Relaxed point defects in MgP2 (Pna21)

Each is one defect in a periodic cell, named by the atoms that it adds and removes. Nearby atoms may have rearranged, and its site needn't be the most stable one. Unless it was free, the lattice is the bulk crystal's, which may come from another functional.

Ga in place of one P atom (GaMg16P31, charge -2), loosely relaxed in r2SCAN:
48
Lattice="0 10.7454 0 -9.8448 5.3727 0 0 5.3727 10.4855" pbc="T T T"
Mg -8.318 6.04 0.05
Mg -3.353 7.444 0.071
Mg -8.438 11.125 0.104
P -0.338 4.008 0.466
P -9.72 14.646 0.714
P -4.886 4.146 0.817
P -4.719 9.51 0.794
Ga -8.644 8.129 1.694
P -3.636 11.074 1.819
P -8.628 13.101 1.785
P -3.712 5.623 1.888
Mg -1.417 4.692 2.6
Mg -6.312 8.619 2.595
Mg -1.341 10.246 2.63
Mg -6.393 13.962 2.666
P -0.062 6.79 3.331
P -0.065 12.283 3.343
P -4.928 11.956 3.401
P -4.937 6.595 3.459
P -1.175 8.319 4.398
P -6.024 10.415 4.454
P -1.283 13.675 4.485
P -6.146 15.842 4.453
Mg -8.368 11.197 5.13
Mg -8.436 16.722 5.151
Mg -3.411 7.484 5.329
Mg -3.52 12.917 5.307
P -9.705 14.606 5.924
P -9.839 9.284 5.964
P -4.781 9.535 6.078
P -4.959 14.891 6.071
P -8.616 13.049 6.978
P -8.615 18.557 6.987
P -3.657 11.078 7.1
P -3.783 16.377 7.125
Mg -1.354 10.22 7.786
Mg -6.365 8.594 7.878
Mg -1.468 15.522 7.86
Mg -6.419 13.912 7.951
P -0.037 6.744 8.553
P -9.764 17.569 8.593
P -4.911 11.958 8.701
P -5.057 17.288 8.7
P -1.368 8.232 9.352
P -1.123 13.665 9.646
P -6.09 10.434 9.67
P -6.112 15.739 9.775
Mg -3.496 7.522 10.476

Ga in place of one P atom (GaMg16P31), relaxed in r2SCAN:
48
Lattice="0 10.7454 0 -9.8448 5.3727 0 0 5.3727 10.4855" pbc="T T T"
Mg -8.439 11.5 0.103
P -0.033 9.333 0.692
P -4.876 4.186 0.753
Ga -9.838 9.086 0.778
P -4.904 9.543 0.803
P -3.713 5.695 1.778
P -8.391 7.528 1.788
P -3.77 11.091 1.801
P -8.679 13.315 1.844
Mg -1.444 5.054 2.639
Mg -1.495 10.255 2.592
Mg -6.377 14.069 2.642
Mg -6.299 8.557 2.705
P -9.836 17.578 3.282
P -0.042 6.973 3.404
P -5.011 12.011 3.391
P -4.839 6.605 3.457
P -1.174 3.032 4.254
P -6.124 10.476 4.436
P -1.207 8.451 4.463
P -6.078 15.889 4.451
Mg -8.401 11.297 5.224
Mg -3.438 12.939 5.195
Mg -8.379 16.692 5.207
Mg -3.417 7.529 5.36
P -0.012 3.907 5.913
P -4.862 9.555 6.012
P -9.763 14.702 6.016
P -4.885 14.907 6.036
P -3.699 11.077 7.019
P -8.644 13.132 7.01
P -8.691 18.535 6.996
P -3.797 16.411 7.153
Mg -6.415 8.616 7.831
Mg -1.506 15.51 7.809
Mg -1.466 10.168 7.88
Mg -6.41 13.971 7.884
P -0.048 6.717 8.493
P -4.959 11.987 8.602
P -0.057 12.2 8.597
P -5.118 17.318 8.678
P -1.254 8.21 9.523
P -6.097 10.464 9.62
P -1.234 13.686 9.638
P -6.241 15.79 9.75
Mg -3.522 7.531 10.444
Mg -8.39 11.24 10.382
Mg -3.506 12.923 10.48

Ga in place of one P atom (GaMg16P31, charge +2), loosely relaxed in r2SCAN:
48
Lattice="0 10.7454 0 -9.8448 5.3727 0 0 5.3727 10.4855" pbc="T T T"
Mg -8.352 5.855 0.02
Ga -0.167 3.299 0.689
P -4.936 4.177 0.73
P -4.855 9.534 0.77
P -9.829 14.666 0.761
P -3.735 5.674 1.718
P -3.734 11.069 1.803
P -8.414 7.61 1.919
P -8.674 13.195 1.854
Mg -1.499 10.197 2.626
Mg -6.39 14.032 2.648
Mg -6.228 8.654 2.707
Mg -1.666 4.991 2.908
P -0.044 12.209 3.346
P -4.849 6.608 3.386
P -0.062 6.865 3.408
P -4.98 12.016 3.364
P -1.173 2.986 4.406
P -6.121 10.525 4.437
P -6.076 15.898 4.402
P -1.189 8.383 4.455
Mg -8.388 11.294 5.248
Mg -3.475 12.921 5.214
Mg -8.336 16.696 5.236
Mg -3.449 7.562 5.32
P -9.81 9.299 5.988
P -4.863 9.579 5.986
P -9.742 14.678 5.979
P -4.876 14.931 5.979
P -3.72 11.09 7.016
P -8.654 13.147 7.048
P -8.648 18.541 7.021
P -3.772 16.432 7.088
Mg -1.448 10.317 7.745
Mg -6.383 8.653 7.813
Mg -6.364 13.964 7.832
Mg -1.512 15.534 7.856
P -0.05 6.858 8.613
P -4.951 12.001 8.597
P -0.035 12.235 8.613
P -5.098 17.319 8.612
P -1.472 8.291 9.354
P -6.121 10.502 9.612
P -1.19 13.732 9.664
P -6.157 15.763 9.69
Mg -8.184 17.043 10.402
Mg -3.645 7.495 10.472
Mg -3.463 12.92 10.452

Ga in place of one P atom (GaMg16P31, charge +1, atomic moments summing to 0.4 μB), relaxed in r2SCAN:
48
Lattice="0 10.7454 0 -9.8448 5.3727 0 0 5.3727 10.4855" pbc="T T T"
Mg -8.336 11.545 0.012
P -4.897 4.188 0.743
P -0.009 9.316 0.724
Ga -0.096 3.572 0.781
P -4.884 9.533 0.792
P -3.716 5.691 1.75
P -8.398 7.567 1.849
P -3.759 11.079 1.8
P -8.677 13.251 1.841
Mg -1.501 10.231 2.605
Mg -6.38 14.047 2.641
Mg -6.263 8.59 2.713
Mg -1.536 5.016 2.751
P -0.019 12.21 3.309
P -4.834 6.606 3.429
P -0.048 6.924 3.406
P -5.001 12.006 3.38
P -1.177 3.013 4.326
P -6.121 10.489 4.439
P -6.073 15.894 4.424
P -1.196 8.424 4.455
Mg -8.391 11.289 5.228
Mg -3.459 12.933 5.203
Mg -8.356 16.697 5.212
Mg -3.426 7.543 5.346
P -9.839 9.292 5.95
P -4.86 9.565 6.005
P -9.75 14.695 5.994
P -4.886 14.918 6.012
P -3.707 11.086 7.017
P -8.643 13.137 7.011
P -8.672 18.541 7.002
P -3.792 16.42 7.128
Mg -6.402 8.632 7.828
Mg -1.46 10.238 7.812
Mg -1.513 15.524 7.834
Mg -6.387 13.962 7.862
P -0.039 6.788 8.538
P -4.955 11.991 8.6
P -0.051 12.22 8.599
P -5.115 17.312 8.656
P -1.344 8.251 9.438
P -6.108 10.482 9.622
P -1.213 13.711 9.65
P -6.207 15.768 9.727
Mg -8.374 11.242 10.439
Mg -3.575 7.516 10.46
Mg -3.487 12.923 10.466

Ga in place of one P atom (GaMg32P63, charge -1, atomic moments summing to 0.4 μB), relaxed in r2SCAN:
96
Lattice="-9.8448 0 10.4855 9.8448 0 10.4855 -9.8448 10.7454 0" pbc="T T T"
P -3.718 5.668 1.8
P -8.655 7.757 1.774
Mg -6.396 8.62 2.606
Mg -11.294 10.199 2.593
P -0.048 1.4 3.423
P -4.991 6.59 3.362
P -1.205 2.983 4.367
P -6.124 5.072 4.418
P -11.048 8.337 4.391
P -6.098 10.462 4.417
Mg 1.463 0.529 5.247
Mg -3.449 2.156 5.218
Mg -8.385 5.903 5.239
Mg -3.476 7.5 5.228
P 0.024 3.905 5.961
P -4.883 4.143 6.002
P -9.795 9.257 5.971
P -4.878 9.508 6
P -3.711 0.298 7.023
P -8.627 2.357 6.994
P 1.193 2.419 7.025
P -3.718 5.648 7.03
P -8.661 7.752 7.039
P 6.102 0.263 7.066
Mg 3.465 3.234 7.844
Mg -1.457 4.809 7.836
Mg -11.289 10.195 7.833
Mg -6.413 3.233 7.878
Mg -11.279 4.775 7.865
Mg -6.391 8.569 7.853
P -4.972 1.214 8.599
P 4.824 1.195 8.615
P -0.045 1.471 8.594
P -4.965 6.574 8.606
P -9.887 6.826 8.628
P -0.034 6.8 8.583
P -11.081 2.858 9.501
P -1.209 2.965 9.645
P -11.054 8.348 9.634
P -1.215 8.283 9.626
P -15.956 10.44 9.641
P -6.144 5.093 9.675
P 3.743 5.078 9.655
P -6.143 10.416 9.659
Mg 6.398 2.14 10.418
Mg -8.402 0.517 10.464
Mg 1.455 0.55 10.465
Mg -3.485 2.141 10.476
Mg 1.468 5.905 10.463
Mg -13.303 7.507 10.478
Mg -3.479 7.488 10.472
Mg -8.398 5.999 10.555
Ga -9.745 3.832 11.172
P 0.036 3.903 11.218
P -4.89 4.146 11.242
P 4.995 4.155 11.23
P 0.017 9.238 11.191
P -9.833 9.316 11.209
P -14.713 9.521 11.226
P -4.864 9.515 11.227
P 6.124 0.295 12.249
P -3.705 0.274 12.266
P 1.202 2.404 12.265
P -3.726 5.645 12.276
P -8.644 7.876 12.299
P -8.556 2.174 12.357
Mg -6.389 3.149 13.109
Mg 3.477 3.233 13.089
Mg -1.457 4.823 13.097
Mg -11.265 4.888 13.078
Mg -6.354 8.609 13.103
Mg -11.304 10.201 13.096
P 4.887 1.219 13.838
P -0.043 1.463 13.834
P -0.041 6.827 13.85
P -9.873 6.883 13.838
P -4.895 1.203 13.883
P -4.975 6.573 13.852
P -1.191 2.967 14.885
P -6.111 5.051 14.895
P -11.054 8.351 14.894
P -6.094 10.451 14.892
Mg 1.467 0.52 15.694
Mg -8.385 5.894 15.693
Mg -3.463 7.502 15.712
Mg -3.43 2.12 15.764
P 0.068 3.881 16.456
P -4.85 4.146 16.476
P -9.801 9.255 16.464
P -4.85 9.527 16.469
P -3.702 5.66 17.512
P -8.636 7.747 17.5
Mg -6.371 8.594 18.326
Mg -11.307 10.149 18.321
P -0.023 1.352 19.007
P -4.954 6.587 19.086
